Relaxed structures: Zr2V3Ir

One point defect at a time was put into Zr2V3Ir: Zr vacancy; V-on-Ir antisite. The perfect cell has 36 atoms. Its lattice was held, and the atoms relaxed.

Zr2V3Ir (P63/mmc), relaxed in r2SCAN+D3(BJ):
{"group": "P6_3/mmc", "cell": {"a": 5.168, "c": 8.43}, "sites": [["Ir", "2a", 0, 0, 0], ["V", "6h", 0.1701, 0.3402, 0.75], ["Zr", "4f", "1/3", "2/3", 0.0591]]}

A neutral Zr vacancy in Zr2V3Ir (P63/mmc), 36-atom cell, relaxed in r2SCAN:
{"group": "P31m", "cell": {"a": 8.996, "c": 8.475}, "sites": [["Ir", "3c", 0, 0.3357, 0.5011], ["Ir", "3c", 0, 0.3379, 0.0005], ["V", "3c", 0, 0.1625, 0.2515], ["V", "3c", 0, 0.5125, 0.7507], ["V", "6d", 0.1657, 0.3348, 0.7512], ["V", "6d", 0.1677, 0.5061, 0.2495], ["Zr", "1a", 0, 0, 0.5564], ["Zr", "2b", "1/3", "2/3", 0.5602], ["Zr", "2b", "1/3", "2/3", 0.9414], ["Zr", "3c", 0, 0.67, 0.439], ["Zr", "3c", 0, 0.6807, 0.0555]]}

A neutral Zr vacancy in Zr2V3Ir (P63/mmc), 36-atom cell, relaxed in PBEsol:
{"group": "P31m", "cell": {"a": 8.896, "c": 8.449}, "sites": [["Ir", "3c", 0, 0.6623, 0.001], ["Ir", "3c", 0, 0.6643, 0.5009], ["V", "3c", 0, 0.488, 0.75], ["V", "3c", 0, 0.8374, 0.2516], ["V", "6d", 0.1661, 0.8318, 0.7512], ["V", "6d", 0.1682, 0.6618, 0.2496], ["Zr", "1a", 0, 0, 0.5573], ["Zr", "2b", "1/3", "2/3", 0.5599], ["Zr", "2b", "1/3", "2/3", 0.9415], ["Zr", "3c", 0, 0.3187, 0.055], ["Zr", "3c", 0, 0.3302, 0.4394]]}

A neutral Zr vacancy in Zr2V3Ir (P63/mmc), 36-atom cell, relaxed in r2SCAN+D3(BJ):
{"group": "P31m", "cell": {"a": 8.95, "c": 8.43}, "sites": [["Ir", "3c", 0, 0.6627, 0.9996], ["Ir", "3c", 0, 0.6643, 0.4988], ["V", "3c", 0, 0.4877, 0.2492], ["V", "3c", 0, 0.8377, 0.749], ["V", "6d", 0.166, 0.8315, 0.2485], ["V", "6d", 0.1679, 0.6617, 0.7506], ["Zr", "1a", 0, 0, 0.4434], ["Zr", "2b", "1/3", "2/3", 0.0586], ["Zr", "2b", "1/3", "2/3", 0.4398], ["Zr", "3c", 0, 0.3194, 0.9446], ["Zr", "3c", 0, 0.3299, 0.561]]}

A neutral V-on-Ir antisite in Zr2V3Ir (P63/mmc), 36-atom cell, relaxed in r2SCAN:
{"group": "P-31m", "cell": {"a": 8.996, "c": 8.475}, "sites": [["Ir", "1b", 0, 0, 0.5], ["Ir", "2c", "1/3", "2/3", 0], ["Ir", "2d", "1/3", "2/3", 0.5], ["V", "1a", 0, 0, 0], ["V", "6k", 0, 0.17, 0.7518], ["V", "12l", 0.1638, 0.4976, 0.7501], ["Zr", "6k", 0, 0.3333, 0.4405], ["Zr", "6k", 0, 0.3349, 0.0601]]}

A neutral V-on-Ir antisite in Zr2V3Ir (P63/mmc), 36-atom cell, relaxed in PBEsol:
{"group": "P-31m", "cell": {"a": 8.896, "c": 8.449}, "sites": [["Ir", "1b", 0, 0, 0.5], ["Ir", "2c", "1/3", "2/3", 0], ["Ir", "2d", "1/3", "2/3", 0.5], ["V", "1a", 0, 0, 0], ["V", "6k", 0, 0.1703, 0.2477], ["V", "12l", 0.1636, 0.4973, 0.2499], ["Zr", "6k", 0, 0.3331, 0.5593], ["Zr", "6k", 0, 0.3351, 0.9399]]}

A neutral V-on-Ir antisite in Zr2V3Ir (P63/mmc), 36-atom cell, relaxed in r2SCAN+D3(BJ):
{"group": "P-31m", "cell": {"a": 8.95, "c": 8.43}, "sites": [["Ir", "1b", 0, 0, 0.5], ["Ir", "2c", "1/3", "2/3", 0], ["Ir", "2d", "1/3", "2/3", 0.5], ["V", "1a", 0, 0, 0], ["V", "6k", 0, 0.1701, 0.752], ["V", "12l", 0.1636, 0.4974, 0.7501], ["Zr", "6k", 0, 0.3332, 0.4405], ["Zr", "6k", 0, 0.3349, 0.06]]}
